Relaxed structures from a DFT study of these cases:
- bis(cyclopentadienyl)cobalt adsorbed on bare W(110)
- the reaction CoCp2 → C10H9Co* + H* (by C-H scission; CoCp2 = bis(cyclopentadienyl)cobalt) on bare W(110)

They can include metastable forms and reference structures, such as a clean host or a free molecule. Learned potentials proposed many of the starting structures, and made any amorphous part.

A slab (C10CoH10W64), relaxed in r2SCAN+rVV10 with the first 32 atoms held:
85
Lattice="10.9511 0 0 -3.6504 10.3248 0 0 0 27.5" pbc="T T F"
W 0.913 1.291 6
W 3.65 1.291 6
W 6.388 1.291 6
W 9.126 1.291 6
W 0 3.872 6
W 2.738 3.872 6
W 5.476 3.872 6
W 8.213 3.872 6
W -0.913 6.453 6
W 1.825 6.453 6
W 4.563 6.453 6
W 7.301 6.453 6
W -1.825 9.034 6
W 0.913 9.034 6
W 3.65 9.034 6
W 6.388 9.034 6
W 0 0 8.235
W 2.738 0 8.235
W 5.476 0 8.235
W 8.213 0 8.235
W -0.913 2.581 8.235
W 1.825 2.581 8.235
W 4.563 2.581 8.235
W 7.301 2.581 8.235
W -1.825 5.162 8.235
W 0.913 5.162 8.235
W 3.65 5.162 8.235
W 6.388 5.162 8.235
W -2.738 7.744 8.235
W 0 7.744 8.235
W 2.738 7.744 8.235
W 5.476 7.744 8.235
W 0.912 1.291 10.487
W 3.648 1.291 10.476
W 6.385 1.295 10.464
W 9.123 1.292 10.482
W -0.002 3.874 10.482
W 2.735 3.867 10.47
W 5.464 3.879 10.479
W 8.214 3.871 10.47
W 1.83 6.448 10.485
W -0.918 6.455 10.463
W 4.557 6.457 10.496
W 7.29 6.461 10.479
W -1.826 9.036 10.476
W 0.92 9.029 10.479
W 3.657 9.031 10.485
W 6.392 9.038 10.47
W 0 0.002 12.64
W 5.469 0.022 12.633
W 8.215 0.036 12.605
W 1.824 2.58 12.64
W 4.559 2.569 12.624
W 7.288 2.59 12.64
W 0.879 5.149 12.605
W 6.416 5.143 12.633
W 9.114 5.171 12.64
W -0.023 7.743 12.633
W -2.728 7.751 12.624
W 2.73 0.006 12.652
W 10.035 2.584 12.652
W 3.643 5.166 12.734
W 5.47 7.75 12.734
W 2.704 7.767 12.708
C 5.29 5.938 14.493
C 2.995 6.622 14.8
C 3.88 7.875 14.8
H 6.134 5.341 14.895
C 3.935 5.489 15.011
C 5.262 7.365 15.01
H 1.978 6.603 15.165
H 3.56 8.84 15.165
H 3.664 4.487 15.311
H 6.117 7.954 15.311
Co 4.106 6.776 16.514
H 2.176 5.502 18.113
C 3.078 7.546 18.146
H 2.216 8.193 18.08
H 4.788 8.984 18.108
H 4.727 4.629 18.206
C 4.411 5.661 18.207
C 3.056 6.125 18.156
C 5.262 6.793 18.207
H 6.341 6.778 18.208
C 4.436 7.964 18.153

A slab (C10CoH10W64, net moment 1.4 μB), relaxed in r2SCAN+rVV10 with the first 32 atoms held:
85
Lattice="10.9511 0 0 -3.6504 10.3248 0 0 0 27.5" pbc="T T F"
W 0.913 1.291 6
W 3.65 1.291 6
W 6.388 1.291 6
W 9.126 1.291 6
W 0 3.872 6
W 2.738 3.872 6
W 5.476 3.872 6
W 8.213 3.872 6
W -0.913 6.453 6
W 1.825 6.453 6
W 4.563 6.453 6
W 7.301 6.453 6
W -1.825 9.034 6
W 0.913 9.034 6
W 3.65 9.034 6
W 6.388 9.034 6
W 0 0 8.235
W 2.738 0 8.235
W 5.476 0 8.235
W 8.213 0 8.235
W -0.913 2.581 8.235
W 1.825 2.581 8.235
W 4.563 2.581 8.235
W 7.301 2.581 8.235
W -1.825 5.162 8.235
W 0.913 5.162 8.235
W 3.65 5.162 8.235
W 6.388 5.162 8.235
W -2.738 7.744 8.235
W 0 7.744 8.235
W 2.738 7.744 8.235
W 5.476 7.744 8.235
W 0.901 1.274 10.447
W 3.645 1.287 10.474
W 6.372 1.304 10.486
W 9.119 1.292 10.48
W -0.001 3.866 10.474
W 2.736 3.87 10.486
W 5.462 3.879 10.49
W 8.213 3.873 10.462
W -0.895 6.442 10.486
W 1.837 6.443 10.49
W 4.569 6.462 10.468
W 7.309 6.453 10.479
W -1.821 9.028 10.48
W 0.914 9.034 10.462
W 3.647 9.042 10.479
W 6.388 9.034 10.484
W 0.002 0.003 12.628
W 5.463 0.015 12.643
W 1.817 2.568 12.643
W 7.304 2.598 12.638
W 10.004 2.58 12.617
W -1.806 5.155 12.643
W 6.437 5.185 12.609
W 0.014 7.752 12.638
W 2.742 7.797 12.609
W 5.49 7.765 12.63
W -0.902 10.292 12.617
W 8.214 0.006 12.651
W 4.529 2.589 12.732
W 0.931 5.131 12.732
W 3.678 5.201 12.729
W -2.732 7.746 12.651
C 2.918 2.796 14.676
C 1.66 3.69 14.672
C 4.108 3.73 14.747
C 2.15 5.121 14.746
C 3.597 5.084 15.059
H 2.906 1.874 15.246
H 0.793 3.377 15.244
H 5.056 3.425 15.181
H 1.55 5.915 15.18
H 4.193 5.923 15.383
Co 2.82 3.99 16.522
H 1.428 2.026 18.044
C 2.048 2.905 18.139
H 4.116 2.049 18.189
C 3.472 2.915 18.217
C 1.58 4.25 18.21
H 0.549 4.566 18.174
C 3.889 4.269 18.279
H 4.909 4.621 18.321
C 2.716 5.097 18.274
H 2.705 6.176 18.311

A slab (C10CoH10W64, net moment 0.3 μB), relaxed in r2SCAN+rVV10 with the first 32 atoms held:
85
Lattice="10.9511 0 0 -3.6504 10.3248 0 0 0 27.5" pbc="T T F"
W 0.913 1.291 6
W 3.65 1.291 6
W 6.388 1.291 6
W 9.126 1.291 6
W 0 3.872 6
W 2.738 3.872 6
W 5.476 3.872 6
W 8.213 3.872 6
W -0.913 6.453 6
W 1.825 6.453 6
W 4.563 6.453 6
W 7.301 6.453 6
W -1.825 9.034 6
W 0.913 9.034 6
W 3.65 9.034 6
W 6.388 9.034 6
W 0 0 8.235
W 2.738 0 8.235
W 5.476 0 8.235
W 8.213 0 8.235
W -0.913 2.581 8.235
W 1.825 2.581 8.235
W 4.563 2.581 8.235
W 7.301 2.581 8.235
W -1.825 5.162 8.235
W 0.913 5.162 8.235
W 3.65 5.162 8.235
W 6.388 5.162 8.235
W -2.738 7.744 8.235
W 0 7.744 8.235
W 2.738 7.744 8.235
W 5.476 7.744 8.235
W 0.912 1.291 10.478
W 3.65 1.292 10.477
W 6.388 1.291 10.478
W 9.126 1.291 10.479
W 0 3.87 10.477
W 2.739 3.871 10.479
W 5.475 3.872 10.479
W 8.213 3.872 10.478
W -0.913 6.453 10.474
W 1.827 6.452 10.475
W 4.564 6.453 10.479
W 7.3 6.453 10.478
W -1.827 9.035 10.475
W 0.913 9.034 10.475
W 3.652 9.034 10.478
W 6.387 9.035 10.479
W -0.001 0 12.646
W 2.735 0 12.639
W -0.912 2.582 12.646
W 1.825 2.581 12.648
W 4.563 2.58 12.646
W 7.301 2.582 12.646
W -1.825 5.165 12.641
W 0.915 5.162 12.639
W 3.651 5.162 12.647
W 6.39 5.164 12.647
W -2.737 7.745 12.643
W 0.001 7.743 12.635
W 2.737 7.743 12.645
W 5.475 7.744 12.649
W 1.824 10.323 12.641
W 4.562 10.323 12.648
H 1.029 6.135 15.577
H -1.647 6.211 15.63
H 1.185 9.269 15.622
H -1.487 9.382 15.61
C -1.008 6.131 16.5
C 0.419 6.091 16.471
C 0.562 9.347 16.504
C -0.865 9.409 16.496
Co -0.214 7.74 17.494
C 0.89 6.042 17.812
C -1.31 9.432 17.843
C -1.419 6.127 17.858
C 1 9.352 17.857
H 1.925 6.032 18.117
H 8.514 6.19 18.21
H 2.025 9.285 18.189
H -2.338 9.439 18.169
C -0.244 6.09 18.674
C -0.157 9.378 18.688
H -0.222 6.111 19.753
H -0.164 9.346 19.767

A slab (C10CoH10W64, net moment 0.3 μB), relaxed in r2SCAN+rVV10 with the first 32 atoms held:
85
Lattice="10.9511 0 0 -3.6504 10.3248 0 0 0 27.5" pbc="T T F"
W 0.913 1.291 6
W 3.65 1.291 6
W 6.388 1.291 6
W 9.126 1.291 6
W 0 3.872 6
W 2.738 3.872 6
W 5.476 3.872 6
W 8.213 3.872 6
W -0.913 6.453 6
W 1.825 6.453 6
W 4.563 6.453 6
W 7.301 6.453 6
W -1.825 9.034 6
W 0.913 9.034 6
W 3.65 9.034 6
W 6.388 9.034 6
W 0 0 8.235
W 2.738 0 8.235
W 5.476 0 8.235
W 8.213 0 8.235
W -0.913 2.581 8.235
W 1.825 2.581 8.235
W 4.563 2.581 8.235
W 7.301 2.581 8.235
W -1.825 5.162 8.235
W 0.913 5.162 8.235
W 3.65 5.162 8.235
W 6.388 5.162 8.235
W -2.738 7.744 8.235
W 0 7.744 8.235
W 2.738 7.744 8.235
W 5.476 7.744 8.235
W 0.914 1.289 10.477
W 3.651 1.29 10.479
W 6.387 1.29 10.478
W 9.127 1.289 10.476
W 0.001 3.871 10.473
W 2.739 3.871 10.477
W 5.474 3.872 10.477
W 8.212 3.872 10.474
W -0.913 6.454 10.477
W 1.825 6.453 10.478
W 4.563 6.453 10.479
W 7.3 6.454 10.478
W -1.825 9.034 10.479
W 0.913 9.035 10.479
W 3.65 9.034 10.479
W 6.388 9.034 10.479
W 0.001 0.001 12.648
W 5.476 0 12.646
W 8.215 0.002 12.645
W -0.911 2.581 12.636
W 1.826 2.58 12.641
W 4.564 2.583 12.647
W 7.302 2.583 12.639
W 0.912 5.161 12.639
W 3.65 5.161 12.647
W 6.388 5.164 12.643
W 9.125 5.161 12.639
W -0.002 7.741 12.646
W 2.737 7.743 12.646
W 5.475 7.744 12.647
W 8.212 7.742 12.649
W -0.912 10.323 12.647
H 8.367 2.08 15.582
H 0.512 2.674 15.566
H -0.021 5.3 15.597
H 7.817 4.696 15.662
C 8.203 2.656 16.484
C 0.452 3.29 16.456
C 7.913 4.054 16.529
C 0.172 4.689 16.471
Co -1.274 3.655 17.486
C 8.294 2.179 17.82
C 0.583 2.849 17.801
C 0.122 5.114 17.825
C 7.833 4.444 17.892
H 8.534 1.17 18.115
H 0.765 1.834 18.118
H -0.107 6.112 18.167
H 7.663 5.445 18.254
C 8.091 3.289 18.694
C 0.353 3.972 18.652
H 0.342 3.958 19.731
H 8.139 3.264 19.772

A slab (C10CoH10W64, net moment 1 μB), relaxed in r2SCAN+rVV10 with the first 32 atoms held:
85
Lattice="10.9511 0 0 -3.6504 10.3248 0 0 0 27.5" pbc="T T F"
W 0.913 1.291 6
W 3.65 1.291 6
W 6.388 1.291 6
W 9.126 1.291 6
W 0 3.872 6
W 2.738 3.872 6
W 5.476 3.872 6
W 8.213 3.872 6
W -0.913 6.453 6
W 1.825 6.453 6
W 4.563 6.453 6
W 7.301 6.453 6
W -1.825 9.034 6
W 0.913 9.034 6
W 3.65 9.034 6
W 6.388 9.034 6
W 0 0 8.235
W 2.738 0 8.235
W 5.476 0 8.235
W 8.213 0 8.235
W -0.913 2.581 8.235
W 1.825 2.581 8.235
W 4.563 2.581 8.235
W 7.301 2.581 8.235
W -1.825 5.162 8.235
W 0.913 5.162 8.235
W 3.65 5.162 8.235
W 6.388 5.162 8.235
W -2.738 7.744 8.235
W 0 7.744 8.235
W 2.738 7.744 8.235
W 5.476 7.744 8.235
W 0.904 1.301 10.481
W 3.649 1.294 10.484
W 6.389 1.289 10.476
W 9.125 1.294 10.478
W -0.01 3.876 10.481
W 2.73 3.87 10.482
W 5.475 3.856 10.466
W 8.209 3.874 10.478
W 4.56 6.446 10.472
W -0.927 6.456 10.479
W 1.821 6.454 10.466
W 7.286 6.457 10.494
W 0.917 9.034 10.467
W 3.666 9.023 10.484
W 6.398 9.027 10.5
W -1.82 9.051 10.456
W 2.755 0.021 12.61
W 5.476 0.004 12.647
W 8.18 0.02 12.627
W 1.814 2.583 12.649
W 4.564 2.587 12.637
W 7.291 2.587 12.639
W 10.019 2.595 12.648
W 0.889 5.177 12.643
W 3.607 5.156 12.616
W 2.737 7.731 12.635
W 0.034 7.76 12.617
W 10.925 0.01 12.656
W 6.357 5.15 12.663
W 9.12 5.176 12.67
W -2.669 7.785 12.695
W 5.442 7.724 12.786
C 7.87 6.314 14.522
C 6.322 6.318 14.607
C 7.111 8.608 14.576
H 7.119 9.675 14.88
H 8.404 5.504 15.038
C -2.676 7.696 14.954
C 5.938 7.728 14.986
H -1.66 8.012 15.147
H 5.835 5.555 15.218
H 4.941 8.054 15.265
Co 7.128 7.862 16.55
H -2.349 9.913 17.842
H 5.916 10.038 17.926
C -3.021 9.088 18.028
C 6.519 9.154 18.071
H -1.623 7.344 18.231
C -2.635 7.72 18.229
H 4.985 7.54 18.348
C 6.025 7.825 18.29
C 7.138 6.951 18.427
H 7.093 5.885 18.588

A slab (C10CoH10W64, net moment 1 μB), relaxed in r2SCAN+rVV10 with the first 32 atoms held:
85
Lattice="10.9511 0 0 -3.6504 10.3248 0 0 0 27.5" pbc="T T F"
W 0.913 1.291 6
W 3.65 1.291 6
W 6.388 1.291 6
W 9.126 1.291 6
W 0 3.872 6
W 2.738 3.872 6
W 5.476 3.872 6
W 8.213 3.872 6
W -0.913 6.453 6
W 1.825 6.453 6
W 4.563 6.453 6
W 7.301 6.453 6
W -1.825 9.034 6
W 0.913 9.034 6
W 3.65 9.034 6
W 6.388 9.034 6
W 0 0 8.235
W 2.738 0 8.235
W 5.476 0 8.235
W 8.213 0 8.235
W -0.913 2.581 8.235
W 1.825 2.581 8.235
W 4.563 2.581 8.235
W 7.301 2.581 8.235
W -1.825 5.162 8.235
W 0.913 5.162 8.235
W 3.65 5.162 8.235
W 6.388 5.162 8.235
W -2.738 7.744 8.235
W 0 7.744 8.235
W 2.738 7.744 8.235
W 5.476 7.744 8.235
W 0.916 1.287 10.479
W 3.659 1.277 10.494
W 6.378 1.297 10.5
W 9.129 1.292 10.48
W 0.008 3.864 10.482
W 2.745 3.859 10.48
W 5.49 3.882 10.456
W 8.227 3.868 10.48
W -0.912 6.445 10.482
W 1.827 6.449 10.466
W 4.562 6.457 10.466
W 7.304 6.453 10.483
W -1.84 9.029 10.467
W 0.907 9.028 10.471
W 3.635 9.046 10.484
W 6.386 9.035 10.476
W -0.895 2.567 12.649
W 0.934 5.146 12.643
W -1.82 5.152 12.648
W 3.654 5.202 12.616
W 6.402 5.186 12.609
W -2.733 7.747 12.637
W 0.009 7.701 12.616
W 2.726 7.741 12.634
W 5.479 7.745 12.647
W -3.641 10.318 12.64
W 4.594 10.298 12.627
W 1.841 2.582 12.673
W 7.317 2.557 12.659
W 4.576 2.662 12.693
W -0.915 10.289 12.662
W 1.815 10.288 12.786
C 3.344 1.796 14.527
C 5.761 1.838 14.547
C 3.858 0.339 14.605
H 6.772 2.199 14.842
C 5.316 0.442 14.983
H 2.401 2.032 15.041
C 4.514 2.635 14.954
H 4.479 3.701 15.133
H 2.305 9.926 15.237
H -0.351 9.95 15.216
Co 5.157 1.642 16.536
H 6.778 3.7 17.624
H 7.702 1.175 17.705
C 6.696 1.493 17.933
C 6.211 2.821 17.892
C 4.813 2.791 18.215
H 4.155 3.646 18.248
C 5.599 0.635 18.277
H 1.993 9.885 18.366
C 4.449 1.445 18.486
H 3.463 1.092 18.745

A slab (C10CoH10W64), relaxed in r2SCAN+rVV10 with the first 32 atoms held:
85
Lattice="10.9511 0 0 -3.6504 10.3248 0 0 0 27.5" pbc="T T F"
W 0.913 1.291 6
W 3.65 1.291 6
W 6.388 1.291 6
W 9.126 1.291 6
W 0 3.872 6
W 2.738 3.872 6
W 5.475 3.872 6
W 8.213 3.872 6
W -0.913 6.453 6
W 1.825 6.453 6
W 4.563 6.453 6
W 7.301 6.453 6
W -1.825 9.034 6
W 0.913 9.034 6
W 3.65 9.034 6
W 6.388 9.034 6
W 0 0 8.235
W 2.738 0 8.235
W 5.476 0 8.235
W 8.213 0 8.235
W -0.913 2.581 8.235
W 1.825 2.581 8.235
W 4.563 2.581 8.235
W 7.301 2.581 8.235
W -1.825 5.162 8.235
W 0.913 5.162 8.235
W 3.65 5.162 8.235
W 6.388 5.162 8.235
W -2.738 7.744 8.235
W 0 7.744 8.235
W 2.738 7.744 8.235
W 5.475 7.744 8.235
W 0.91 1.3 10.472
W 3.653 1.291 10.479
W 6.387 1.292 10.474
W 9.131 1.29 10.477
W 0 3.872 10.476
W 2.737 3.873 10.485
W 5.472 3.871 10.475
W 8.216 3.873 10.471
W -0.916 6.454 10.478
W 1.825 6.453 10.477
W 4.554 6.454 10.476
W 7.298 6.456 10.485
W -1.829 9.039 10.477
W 0.912 9.034 10.47
W 3.652 9.031 10.479
W 6.395 9.03 10.493
W 2.754 0.001 12.61
W 5.47 0.002 12.649
W 8.169 0.035 12.634
W 1.826 2.584 12.64
W 4.555 2.593 12.646
W 7.304 2.58 12.642
W 10.031 2.586 12.639
W 6.363 5.135 12.626
W 0.904 5.167 12.645
W 3.648 5.166 12.645
W 0.002 7.749 12.64
W 2.732 7.75 12.645
W 10.918 0.009 12.685
W -1.816 5.153 12.652
W -2.714 7.75 12.729
W 5.429 7.784 12.684
H 7.838 6.024 13.733
C 7.107 8.553 14.363
H 0.85 0.156 15.059
H 5.71 6.864 15.053
C 6.003 7.907 15.138
C 7.292 9.821 15.139
H -0.765 8.065 16.012
H 8.688 5.852 16.089
C 5.505 8.78 16.153
C 6.294 9.954 16.152
Co 7.449 8.33 16.487
H 9.849 0.466 16.828
C -2.321 6.673 16.789
C -1.524 7.845 16.751
H 4.693 8.553 16.829
C 7.682 6.816 17.848
C -1.974 8.72 17.786
H -1.592 9.709 17.988
H 6.91 6.107 18.105
C 7.906 8.077 18.472
H 7.329 8.496 19.283

A slab (C10CoH10W64), relaxed in r2SCAN+rVV10 with the first 32 atoms held:
85
Lattice="10.9511 0 0 -3.6504 10.3248 0 0 0 27.5" pbc="T T F"
W 0.913 1.291 6
W 3.65 1.291 6
W 6.388 1.291 6
W 9.126 1.291 6
W 0 3.872 6
W 2.738 3.872 6
W 5.475 3.872 6
W 8.213 3.872 6
W -0.913 6.453 6
W 1.825 6.453 6
W 4.563 6.453 6
W 7.301 6.453 6
W -1.825 9.034 6
W 0.913 9.034 6
W 3.65 9.034 6
W 6.388 9.034 6
W 0 0 8.235
W 2.738 0 8.235
W 5.476 0 8.235
W 8.213 0 8.235
W -0.913 2.581 8.235
W 1.825 2.581 8.235
W 4.563 2.581 8.235
W 7.301 2.581 8.235
W -1.825 5.162 8.235
W 0.913 5.162 8.235
W 3.65 5.162 8.235
W 6.388 5.162 8.235
W -2.738 7.744 8.235
W 0 7.744 8.235
W 2.738 7.744 8.235
W 5.475 7.744 8.235
W -1.839 9.014 10.43
W 0.897 1.285 10.462
W 3.646 1.284 10.478
W 6.366 1.307 10.514
W 9.11 1.302 10.47
W 0.021 3.86 10.477
W 2.761 3.856 10.514
W 5.482 3.881 10.505
W 8.21 3.879 10.487
W -0.896 6.444 10.472
W 1.842 6.441 10.47
W 4.571 6.452 10.487
W 7.309 6.464 10.454
W 0.912 9.017 10.462
W 6.374 9.047 10.472
W 3.632 9.05 10.477
W 10.914 0.018 12.62
W 8.194 0.051 12.633
W -0.908 2.594 12.63
W -1.793 5.176 12.613
W 0.967 5.16 12.634
W 0.03 7.714 12.619
W -2.729 7.756 12.57
W 2.748 7.752 12.629
W 5.477 7.779 12.612
W -0.952 10.269 12.587
W 7.323 2.628 12.689
W 3.686 5.198 12.69
W 6.427 5.217 12.7
W 5.433 0.014 12.753
W 1.853 2.547 12.753
W 4.577 2.602 12.801
C 3.697 0.044 14.643
C 2.469 0.909 14.644
C 4.887 0.942 14.666
C 2.915 2.332 14.665
Co 5.56 4.003 14.72
H 7.193 6.404 14.919
C 4.393 2.336 15.033
H 5.77 0.645 15.236
H 2.338 3.064 15.235
H 1.633 0.594 15.261
H 0.031 9.475 15.257
C 6.659 5.616 15.433
H 8.246 4.06 15.733
H 4.633 6.522 15.755
C 7.243 4.406 15.932
C 5.324 5.715 15.944
H 4.455 2.42 16.11
C 6.274 3.767 16.725
C 5.092 4.576 16.733
H 6.394 2.812 17.213
H 4.162 4.337 17.229
